Relaxed structures: Fm-3m NaI(100) on I-42d AgAlTe2(110)

8 cells of NaI(100) on 3 of AgAlTe2(110), with [01-1] along [1-10]; the film is strained by +0.0% and −0.7% in the plane and +0.4% along its normal. The learned potential PET-MAD placed the film on the substrate, for up to three pairs of terminations. DFT then relaxed up to 6 Å on each side of the interface, with the rest of the substrate held and the rest of the film rigid, and the same atoms of each slab alone.

The interface (27 Ag, 27 Al, 48 I, 48 Na and 54 Te atoms), relaxed in r2SCAN+rVV10:
204
Lattice="5.355 7.1874 0 -17.1475 7.1874 0 0 0 51.2" pbc="T T F"
Te 0.201 2.845 6.715
Te -9.445 10.032 6.715
Te -1.945 10.032 6.715
Te -12.382 6.29 7.363
Te -4.881 6.29 7.363
Te 2.62 6.29 7.363
Ag -0.341 0.499 7.984
Al -5.358 3.804 7.977
Al 2.142 3.804 7.977
Ag -9.988 7.686 7.984
Ag -2.487 7.686 7.984
Al -7.504 10.992 7.977
Ag -8.157 3.458 9.265
Ag -0.656 3.458 9.265
Ag -10.303 10.646 9.265
Te -3.524 2.705 9.453
Al -13.413 7.269 9.541
Al -5.912 7.269 9.541
Al 1.588 7.269 9.541
Te -13.17 9.892 9.453
Te -5.669 9.892 9.453
Te -8.35 6.293 9.688
Te -0.849 6.293 9.688
Te -10.496 13.481 9.688
Te -12.137 6.362 11.676
Te -4.636 6.362 11.676
Te 2.865 6.362 11.676
Al 0 0 11.767
Ag -4.823 3.594 11.767
Ag 2.677 3.594 11.767
Al -9.647 7.187 11.767
Al -2.146 7.187 11.767
Ag -6.969 10.781 11.767
Te 0.079 2.622 11.858
Te -9.568 9.81 11.858
Te -2.067 9.81 11.858
Te -8.495 6.216 13.917
Te -0.994 6.216 13.917
Te -10.641 13.403 13.917
Al -8.574 3.594 14.008
Al -1.073 3.594 14.008
Ag -13.397 7.187 14.008
Ag -5.896 7.187 14.008
Ag 1.605 7.187 14.008
Al -10.72 10.781 14.008
Te -3.563 2.768 14.099
Te -13.21 9.956 14.099
Te -5.709 9.956 14.099
Ag 0 0 16.249
Te 0.187 2.768 16.158
Al -4.823 3.594 16.249
Al 2.677 3.594 16.249
Ag -9.647 7.187 16.249
Ag -2.146 7.187 16.249
Te -9.459 9.956 16.158
Te -1.959 9.956 16.158
Al -6.969 10.781 16.249
Te -12.246 6.216 16.34
Te -4.745 6.216 16.34
Te 2.756 6.216 16.34
Te -3.672 2.622 18.399
Te -13.319 9.81 18.399
Te -5.818 9.81 18.399
Ag -8.574 3.594 18.489
Ag -1.073 3.594 18.489
Al -13.397 7.187 18.489
Al -5.896 7.187 18.489
Al 1.605 7.187 18.489
Ag -10.72 10.781 18.489
Te -8.387 6.362 18.58
Te -0.886 6.362 18.58
Te -10.532 13.549 18.58
Te -4.597 6.302 20.602
Te 2.878 6.341 20.643
Te -12.123 6.377 20.63
Al -9.633 7.197 20.723
Al -2.135 7.197 20.722
Ag -14.492 10.74 20.748
Ag -7.017 10.802 20.704
Al -11.775 14.362 20.729
Te 0.035 2.612 20.844
Ag -4.793 3.522 20.81
Te -9.603 9.821 20.84
Te -2.075 9.811 20.82
Te -8.431 6.226 22.823
Te -0.956 6.176 22.843
Te -10.525 13.423 22.835
Ag -5.802 7.188 22.902
Al -3.276 10.8 22.946
Al -1.205 3.558 22.974
Te -5.747 9.957 23.025
Al -10.708 10.802 23.024
Ag -13.183 7.075 23.077
Te -13.205 9.92 23.091
Te -3.638 2.589 23.167
Ag 1.777 6.872 23.161
Al 2.297 4.21 24.425
Ag -0.392 0.327 24.56
Ag -10.111 7.323 24.667
Ag -2.539 7.277 24.786
Al -5.01 3.791 25.082
Te -2.089 9.989 25.126
Al -7.031 10.939 25.081
Te 0.104 2.99 25.178
Te -9.503 9.986 25.198
Te -4.987 6.306 25.353
Te -12.41 6.257 25.557
Te 2.783 6.345 25.658
I -5.941 9.852 27.405
I -4.388 3.078 27.664
Na -2.628 10.187 28.219
Na -1.34 3.871 28.304
I -8.371 6.123 28.368
Na -5.216 6.529 28.367
I -1.977 7.008 28.358
Na 1.225 7.196 28.44
Na -8.986 9.27 28.441
Na -11.559 5.817 28.524
Na -15.049 8.259 28.645
I -12.023 8.911 28.608
Na -12.411 12.012 28.573
I -0.999 0.76 28.701
I -9.333 12.38 28.721
I 1.666 4.174 28.783
I -5.182 6.565 31.542
I -2.523 10.146 31.488
Na -8.353 6.114 31.57
Na -2.003 6.993 31.576
I -1.643 3.886 31.665
I -11.456 5.614 31.698
I 1.092 7.507 31.676
Na -11.955 8.834 31.715
I -8.742 9.226 31.682
Na -1.072 0.726 31.769
Na -4.722 3.405 31.777
Na 1.568 4.294 31.813
I -15.078 8.34 31.837
Na -5.663 9.71 31.809
I -12.437 11.961 31.817
Na -9.306 12.394 31.772
I -1.1 0.717 34.922
I -4.717 3.412 34.922
Na -1.57 3.861 34.922
I 1.578 4.311 34.922
Na -11.482 5.658 34.922
I -8.335 6.107 34.922
Na -5.187 6.557 34.922
I -2.04 7.006 34.922
Na 1.108 7.455 34.922
Na -15.1 8.354 34.922
I -11.952 8.803 34.922
Na -8.805 9.252 34.922
I -5.657 9.701 34.922
Na -2.51 10.15 34.922
Na -12.422 11.947 34.922
I -9.275 12.396 34.922
Na -1.1 0.717 38.125
Na -4.717 3.412 38.125
I -1.57 3.861 38.125
Na 1.578 4.311 38.125
I -11.482 5.658 38.125
Na -8.335 6.107 38.125
I -5.187 6.557 38.125
Na -2.04 7.006 38.125
I 1.108 7.455 38.125
I -15.1 8.354 38.125
Na -11.952 8.803 38.125
I -8.805 9.252 38.125
Na -5.657 9.701 38.125
I -2.51 10.15 38.125
I -12.422 11.947 38.125
Na -9.275 12.396 38.125
I -1.096 0.721 41.287
I -4.713 3.416 41.287
I 1.582 4.314 41.287
I -8.331 6.111 41.287
I -2.036 7.01 41.287
I -11.948 8.806 41.287
I -5.653 9.705 41.287
I -9.271 12.4 41.287
Na -1.557 3.869 41.352
Na -11.47 5.666 41.352
Na -5.175 6.564 41.352
Na 1.12 7.463 41.352
Na -15.087 8.361 41.352
Na -8.792 9.26 41.352
Na -2.497 10.158 41.352
Na -12.41 11.955 41.352
Na -1.092 0.721 44.391
Na -4.71 3.416 44.391
Na 1.585 4.315 44.391
Na -8.327 6.112 44.391
Na -2.032 7.01 44.391
Na -11.945 8.807 44.391
Na -5.649 9.705 44.391
Na -9.267 12.401 44.391
I -1.563 3.864 44.568
I -11.476 5.661 44.568
I -5.181 6.559 44.568
I 1.114 7.458 44.568
I -15.093 8.356 44.568
I -8.798 9.255 44.568
I -2.503 10.153 44.568
I -12.416 11.95 44.568

The strained slab of Fm-3m NaI(100) alone (48 I and 48 Na atoms), relaxed in r2SCAN+rVV10:
96
Lattice="5.355 7.1874 0 -17.1475 7.1874 0 0 0 30.24" pbc="T T F"
I -1.098 0.716 7.083
I -4.717 3.41 7.082
I 1.582 4.311 7.083
I -8.331 6.109 7.085
I -2.039 7.003 7.082
I -11.948 8.804 7.085
I -5.651 9.701 7.079
I -9.271 12.397 7.085
Na -1.562 3.857 7.26
Na -11.473 5.664 7.258
Na -5.174 6.563 7.26
Na 1.113 7.463 7.258
Na -15.095 8.349 7.258
Na -8.799 9.256 7.26
Na -2.501 10.159 7.26
Na -12.42 11.944 7.261
Na -1.101 0.716 10.29
Na -4.718 3.413 10.29
Na 1.58 4.309 10.286
Na -8.331 6.103 10.288
Na -2.037 7.005 10.287
Na -11.951 8.799 10.287
Na -5.665 9.699 10.284
Na -9.275 12.397 10.292
I -1.569 3.862 10.357
I -11.48 5.66 10.356
I -5.186 6.556 10.358
I 1.107 7.455 10.356
I -15.099 8.355 10.356
I -8.805 9.252 10.356
I -2.51 10.149 10.355
I -12.423 11.948 10.357
I -1.103 0.714 13.515
I -4.721 3.409 13.515
Na -1.573 3.858 13.515
I 1.574 4.308 13.515
Na -11.486 5.655 13.515
I -8.338 6.104 13.515
Na -5.191 6.554 13.515
I -2.043 7.003 13.515
Na 1.104 7.452 13.515
Na -15.103 8.351 13.515
I -11.956 8.8 13.515
Na -8.808 9.249 13.515
I -5.661 9.698 13.515
Na -2.513 10.147 13.515
Na -12.426 11.944 13.515
I -9.278 12.393 13.515
Na -1.103 0.714 16.718
Na -4.721 3.409 16.718
I -1.573 3.858 16.718
Na 1.574 4.308 16.718
I -11.486 5.655 16.718
Na -8.338 6.104 16.718
I -5.191 6.554 16.718
Na -2.043 7.003 16.718
I 1.104 7.452 16.718
I -15.103 8.351 16.718
Na -11.956 8.8 16.718
I -8.808 9.249 16.718
Na -5.661 9.698 16.718
I -2.513 10.147 16.718
I -12.426 11.944 16.718
Na -9.278 12.393 16.718
I -1.099 0.717 19.88
I -4.717 3.413 19.88
Na -1.561 3.866 19.945
I 1.578 4.311 19.88
Na -11.474 5.663 19.945
I -8.335 6.108 19.88
Na -5.179 6.561 19.945
I -2.04 7.006 19.88
Na 1.116 7.46 19.945
Na -15.091 8.358 19.945
I -11.952 8.803 19.88
Na -8.796 9.257 19.945
I -5.657 9.702 19.88
Na -2.501 10.155 19.945
Na -12.414 11.952 19.945
I -9.275 12.397 19.88
Na -1.096 0.718 22.984
Na -4.713 3.413 22.984
Na 1.582 4.312 22.984
Na -8.331 6.108 22.984
Na -2.036 7.007 22.984
Na -11.948 8.804 22.984
Na -5.653 9.702 22.984
Na -9.271 12.398 22.984
I -1.567 3.861 23.161
I -11.479 5.658 23.161
I -5.184 6.556 23.161
I 1.111 7.455 23.161
I -15.097 8.353 23.161
I -8.802 9.252 23.161
I -2.507 10.15 23.161
I -12.419 11.947 23.161
